Relaxed structures: Pnma LaYO3(100) on Fm-3m Cs2TeCl6(110)

3 cells of LaYO3(100) on 2 of Cs2TeCl6(110), with [01-1] along [001]; the film is strained by +2.2% and −0.1% in the plane and −0.7% along its normal. The learned potential PET-MAD placed the film on the substrate, for up to three pairs of terminations. DFT then relaxed up to 6 Å on each side of the interface, with the rest of the substrate held and the rest of the film rigid, and the same atoms of each slab alone.

The interface (60 Cl, 20 Cs, 36 La, 108 O, 10 Te and 36 Y atoms), relaxed in r2SCAN+rVV10:
270
Lattice="0 10.3828 0 -14.6835 0 0 0 0 50.4" pbc="T T F"
Cl -12.825 0 6.981
Cl -9.197 0.002 6.983
Cl -5.484 0 6.981
Cl -1.855 0.002 6.983
Te -14.682 -0.001 8.682
Te -7.34 -0.001 8.682
Cl -7.346 7.821 8.742
Cl -0.004 7.821 8.742
Cl -7.343 2.558 8.751
Cl -0.001 2.558 8.751
Cs -11.008 7.914 8.842
Cs -3.667 7.914 8.842
Cs -11.009 2.466 8.851
Cs -3.667 2.466 8.851
Cl -12.803 5.19 10.591
Cl -9.227 5.191 10.585
Cl -5.461 5.19 10.591
Cl -1.885 5.191 10.585
Cl -12.893 10.376 10.568
Cl -9.13 10.378 10.567
Cl -5.551 10.376 10.568
Cl -1.788 10.378 10.567
Cl -11.013 2.641 12.429
Cs -7.342 2.596 12.429
Cl -3.671 2.641 12.429
Cs 0 2.596 12.429
Te -11.013 5.191 12.429
Te -3.671 5.191 12.429
Cl -11.013 7.742 12.429
Cl -3.671 7.742 12.429
Cs -7.342 7.787 12.429
Cs 0 7.787 12.429
Cl -12.816 5.191 14.232
Cl -9.209 5.191 14.232
Cl -5.474 5.191 14.232
Cl -1.868 5.191 14.232
Cl -12.88 0 14.297
Cl -9.145 0 14.297
Cl -5.539 0 14.297
Cl -1.803 0 14.297
Te -7.342 0 16.1
Te 0 0 16.1
Cs -11.013 2.596 16.1
Cl -7.342 2.55 16.1
Cs -3.671 2.596 16.1
Cl 0 2.55 16.1
Cs -11.013 7.787 16.1
Cl -7.342 7.833 16.1
Cs -3.671 7.787 16.1
Cl 0 7.833 16.1
Cl -12.88 0 17.903
Cl -9.145 0 17.903
Cl -5.539 0 17.903
Cl -1.803 0 17.903
Cl -12.816 5.191 17.968
Cl -9.209 5.191 17.968
Cl -5.474 5.191 17.968
Cl -1.868 5.191 17.968
Cl -10.991 2.625 19.623
Te -11.011 5.208 19.744
Te -3.655 5.201 19.747
Cl -3.623 7.731 19.746
Cs -7.272 2.454 19.832
Cl -3.65 2.631 19.812
Cl -11.009 7.729 19.784
Cs -7.366 7.81 19.801
Cs -14.663 7.859 19.846
Cs -0.005 2.468 19.915
Cl -12.914 5.199 21.514
Cl -9.246 5.174 21.627
Cl -5.546 5.246 21.551
Cl -1.841 5.2 21.569
Cl -5.654 10.087 21.602
Cl -13.255 10.276 21.781
Cl -2.112 0.182 22.819
Cl -9.446 10.009 22.852
Cs -11.297 2.497 22.972
Cl -7.179 2.24 23.348
Cs -3.85 2.935 23.485
Cs -3.662 7.589 23.462
Cs -11.432 7.418 23.887
Cl -14.655 2.758 23.98
Te -7.209 10.28 24.028
Te -0.119 0.199 24.271
Cl -0.306 7.99 24.406
Cl -4.826 10.33 25.036
Cl -7.138 7.489 25.192
Cl -12.204 0.194 25.27
Cl -2.085 5.044 25.508
O -7.766 0.363 25.736
Cl -9.515 2.737 25.709
O -0.769 0.523 26.017
O -5.54 4.789 26.743
O -12.651 5.18 26.696
O -3.008 8.498 26.719
O -10.536 8.271 26.757
La -14.605 3.914 27.257
La -4.934 7.131 27.338
La -9.971 0.169 27.354
O -4.423 1.659 27.457
Y -1.395 7.299 27.525
O -14.191 8.469 27.523
Y -13.68 0.207 27.649
Y -6.249 0.362 27.555
Y -3.797 3.78 27.62
Y -11.116 3.859 27.574
O -9.349 5.204 27.622
Y -8.775 7.303 27.571
La -2.734 0.146 27.802
O -12.973 2.393 27.827
La -7.371 4.06 27.839
La -12.338 7.183 27.858
O -3.17 5.936 28.137
O -8.053 9.423 28.076
O -1.832 3.049 28.493
O -0.188 5.714 28.687
O -6.862 6.57 28.676
O -5.078 9.285 28.657
O -11.848 10.108 28.743
O -10.13 2.166 28.785
O -6.927 1.661 29.148
O -0.258 0.459 29.352
O -1.967 8.307 29.433
O -4.876 4.009 29.53
O -11.739 4.791 29.479
O -9.791 7.507 29.532
O -3.21 0.753 30.199
O -8.022 4.219 30.223
La -12.236 1.999 30.254
La -2.517 5.505 30.34
O -12.927 7.625 30.26
La -7.454 8.885 30.331
Y -8.697 2.066 30.516
Y -1.339 2.051 30.494
Y -13.573 5.47 30.574
Y -6.203 5.513 30.598
Y -11.133 8.958 30.593
Y -3.792 8.98 30.589
La -5.071 2.086 30.807
La -9.936 5.541 30.806
La -0.165 8.949 30.812
O -14.179 3.313 30.882
O -4.412 6.839 30.933
O -9.277 10.276 30.915
O -12.277 0.11 31.721
O -10.51 2.631 31.714
O -2.488 3.571 31.721
O -0.721 6.092 31.714
O -7.382 7.032 31.721
O -5.615 9.553 31.714
O -0.714 0.897 32.412
O -7.376 1.84 32.408
O -5.608 4.358 32.412
O -12.27 5.301 32.408
O -10.502 7.819 32.412
O -2.481 8.762 32.408
O -4.357 1.583 33.217
O -9.252 5.044 33.217
O -14.146 8.505 33.217
La -9.955 0.346 33.293
La -0.166 3.807 33.293
La -5.061 7.268 33.293
Y -13.557 0.3 33.576
Y -6.215 0.302 33.577
Y -11.11 3.763 33.577
Y -3.768 3.761 33.576
Y -8.663 7.222 33.576
Y -1.321 7.224 33.577
La -2.472 0.258 33.853
O -12.966 2.48 33.932
La -7.366 3.718 33.853
O -3.177 5.941 33.932
La -12.261 7.179 33.853
O -8.071 9.402 33.932
O -9.933 2.225 34.732
O -1.922 3.166 34.729
O -0.144 5.686 34.732
O -6.816 6.627 34.729
O -5.039 9.147 34.732
O -11.711 10.088 34.729
O -0.163 0.492 35.422
O -6.819 1.431 35.436
O -5.057 3.953 35.422
O -11.714 4.892 35.436
O -9.951 7.414 35.422
O -1.925 8.353 35.436
O -3.175 0.751 36.232
O -8.07 4.212 36.232
O -12.964 7.672 36.232
La -12.26 1.989 36.313
La -2.471 5.45 36.313
La -7.366 8.911 36.313
Y -8.662 2.033 36.589
Y -1.321 2.034 36.587
Y -13.556 5.494 36.589
Y -6.216 5.495 36.587
Y -11.11 8.956 36.587
Y -3.767 8.955 36.589
La -5.065 2.081 36.87
O -14.145 3.315 36.95
La -9.96 5.542 36.87
O -4.356 6.776 36.95
La -0.171 9.003 36.87
O -9.251 10.236 36.95
O -10.51 2.631 37.746
O -0.721 6.092 37.746
O -5.615 9.553 37.746
O -12.277 0.11 37.753
O -2.488 3.571 37.753
O -7.382 7.032 37.753
O -0.714 0.897 38.444
O -7.376 1.84 38.44
O -5.608 4.358 38.444
O -12.27 5.301 38.44
O -10.502 7.819 38.444
O -2.481 8.762 38.44
La -9.948 0.334 39.286
La -0.159 3.795 39.286
La -5.053 7.256 39.286
O -4.398 1.61 39.358
O -9.293 5.071 39.358
O -14.187 8.532 39.358
Y -13.581 0.327 39.633
Y -6.252 0.312 39.633
Y -11.146 3.773 39.633
Y -3.792 3.788 39.633
Y -8.686 7.249 39.633
Y -1.357 7.234 39.633
La -2.441 0.231 39.937
La -7.335 3.692 39.937
La -12.23 7.153 39.937
O -12.978 2.484 40.032
O -3.189 5.945 40.032
O -8.083 9.406 40.032
O -9.882 2.221 40.682
O -1.912 3.089 40.674
O -0.093 5.683 40.682
O -6.806 6.55 40.674
O -4.987 9.143 40.682
O -11.701 10.011 40.674
O -0.302 0.549 41.426
O -6.93 1.562 41.428
O -5.197 4.01 41.426
O -11.824 5.022 41.428
O -10.091 7.471 41.426
O -2.035 8.483 41.428
O -3.089 0.683 42.338
O -7.983 4.144 42.338
O -12.878 7.605 42.338
La -12.42 2.097 42.495
La -2.631 5.558 42.495
La -7.525 9.019 42.495
Y -8.885 2.061 42.554
Y -1.424 2.226 42.556
Y -13.779 5.522 42.554
Y -6.318 5.687 42.556
Y -3.99 8.983 42.554
Y -11.213 9.148 42.556
La -4.941 1.996 42.734
La -9.835 5.457 42.734
La -0.046 8.918 42.734
O -14.244 3.38 42.957
O -4.455 6.841 42.957
O -9.349 10.302 42.957
O -10.562 3.198 43.403
O -3.055 3.432 43.398
O -0.773 6.659 43.403
O -7.949 6.893 43.398
O -5.668 10.12 43.403
O -12.844 10.354 43.398

The strained slab of Pnma LaYO3(100) alone (36 La, 108 O and 36 Y atoms), relaxed in r2SCAN+rVV10:
180
Lattice="0 10.3828 0 -14.6835 0 0 0 0 30.24" pbc="T T F"
O -0.769 1.447 6.816
O -7.928 1.704 6.811
O -5.663 4.908 6.816
O -12.822 5.168 6.815
O -10.555 8.37 6.81
O -3.033 8.625 6.811
O -4.453 1.65 7.239
O -9.348 5.111 7.238
O -14.241 8.572 7.239
La -9.826 0.259 7.483
La -0.037 3.721 7.485
La -4.93 7.181 7.485
Y -13.77 0.322 7.642
Y -6.306 0.494 7.64
Y -3.981 3.781 7.642
Y -11.201 3.955 7.64
Y -8.875 7.243 7.642
Y -1.41 7.416 7.64
La -2.623 0.353 7.731
La -7.517 3.815 7.731
La -12.407 7.281 7.731
O -12.858 2.402 7.827
O -3.068 5.863 7.827
O -7.964 9.325 7.829
O -10.078 2.292 8.778
O -2.038 3.281 8.78
O -0.291 5.753 8.781
O -6.934 6.743 8.78
O -5.183 9.215 8.779
O -11.827 10.2 8.777
O -0.076 0.509 9.519
O -6.815 1.369 9.514
O -4.972 3.97 9.518
O -11.71 4.823 9.517
O -9.875 7.427 9.513
O -1.921 8.294 9.512
O -3.182 0.753 10.189
O -8.077 4.213 10.188
O -12.971 7.674 10.189
La -12.233 1.962 10.268
La -2.443 5.421 10.268
La -7.336 8.884 10.268
Y -1.352 2.039 10.575
Y -8.68 2.06 10.577
Y -13.575 5.521 10.577
Y -6.247 5.5 10.574
Y -11.141 8.961 10.575
Y -3.785 8.982 10.577
O -14.184 3.342 10.818
O -4.395 6.803 10.817
O -9.288 10.263 10.818
La -5.049 2.068 10.913
La -9.945 5.527 10.913
La -0.154 8.99 10.913
O -12.268 0.106 11.761
O -10.502 2.627 11.754
O -2.479 3.567 11.761
O -0.713 6.088 11.754
O -7.374 7.028 11.761
O -5.607 9.549 11.754
O -7.368 1.836 12.448
O -12.262 5.297 12.448
O -2.473 8.758 12.448
O -0.705 0.893 12.452
O -5.6 4.354 12.452
O -10.494 7.815 12.452
La -9.947 0.342 13.333
O -4.349 1.579 13.257
La -0.158 3.803 13.333
O -9.244 5.04 13.257
La -5.053 7.264 13.333
O -14.138 8.501 13.257
Y -13.549 0.296 13.616
Y -6.207 0.298 13.616
Y -11.102 3.759 13.616
Y -3.76 3.757 13.616
Y -8.655 7.218 13.616
Y -1.313 7.22 13.616
La -2.464 0.253 13.893
La -7.358 3.714 13.893
La -12.253 7.175 13.893
O -12.958 2.476 13.972
O -3.169 5.937 13.972
O -8.063 9.398 13.972
O -9.925 2.221 14.772
O -1.914 3.162 14.769
O -0.136 5.682 14.772
O -6.808 6.623 14.769
O -5.031 9.143 14.772
O -11.703 10.084 14.769
O -0.154 0.488 15.462
O -6.811 1.427 15.476
O -5.049 3.949 15.462
O -11.706 4.888 15.476
O -9.943 7.41 15.462
O -1.917 8.349 15.476
O -3.167 0.747 16.272
O -8.062 4.207 16.272
O -12.956 7.668 16.272
La -12.252 1.985 16.353
La -2.463 5.446 16.353
La -7.358 8.907 16.353
Y -8.654 2.029 16.629
Y -1.313 2.03 16.627
Y -13.548 5.49 16.629
Y -6.208 5.491 16.627
Y -11.102 8.952 16.627
Y -3.759 8.951 16.629
La -5.057 2.077 16.91
La -9.951 5.538 16.91
La -0.162 8.999 16.91
O -14.137 3.311 16.99
O -4.348 6.772 16.99
O -9.243 10.232 16.99
O -12.268 0.106 17.793
O -10.502 2.627 17.786
O -2.479 3.567 17.793
O -0.713 6.088 17.786
O -7.374 7.028 17.793
O -5.607 9.549 17.786
O -0.705 0.893 18.484
O -7.368 1.836 18.479
O -5.6 4.354 18.484
O -12.262 5.297 18.479
O -10.494 7.815 18.484
O -2.473 8.758 18.479
La -9.94 0.33 19.326
La -0.151 3.791 19.326
La -5.045 7.252 19.326
O -4.39 1.606 19.398
O -9.285 5.067 19.398
O -14.179 8.528 19.398
Y -13.572 0.323 19.673
Y -6.244 0.308 19.673
Y -11.138 3.769 19.673
Y -3.783 3.784 19.673
Y -8.678 7.245 19.673
Y -1.349 7.23 19.673
La -2.433 0.227 19.977
La -7.327 3.688 19.977
La -12.222 7.149 19.977
O -12.97 2.48 20.072
O -3.181 5.941 20.072
O -8.075 9.402 20.072
O -9.874 2.217 20.722
O -1.904 3.085 20.714
O -0.085 5.678 20.722
O -6.798 6.546 20.714
O -4.979 9.139 20.722
O -11.693 10.007 20.714
O -0.294 0.545 21.466
O -6.921 1.558 21.468
O -5.189 4.006 21.466
O -11.816 5.019 21.468
O -10.083 7.467 21.466
O -2.027 8.479 21.468
O -3.08 0.679 22.378
O -7.975 4.14 22.378
O -12.87 7.601 22.378
La -12.412 2.093 22.535
La -2.623 5.554 22.535
La -7.517 9.015 22.535
Y -8.877 2.057 22.594
Y -1.415 2.222 22.596
Y -13.771 5.518 22.594
Y -6.31 5.683 22.596
Y -3.982 8.979 22.594
Y -11.204 9.144 22.596
La -4.933 1.992 22.774
La -9.827 5.452 22.774
La -0.038 8.914 22.774
O -14.236 3.376 22.997
O -4.447 6.837 22.997
O -9.341 10.298 22.997
O -10.554 3.194 23.443
O -3.046 3.428 23.438
O -0.765 6.655 23.443
O -7.941 6.889 23.438
O -5.66 10.116 23.443
O -12.835 10.35 23.438
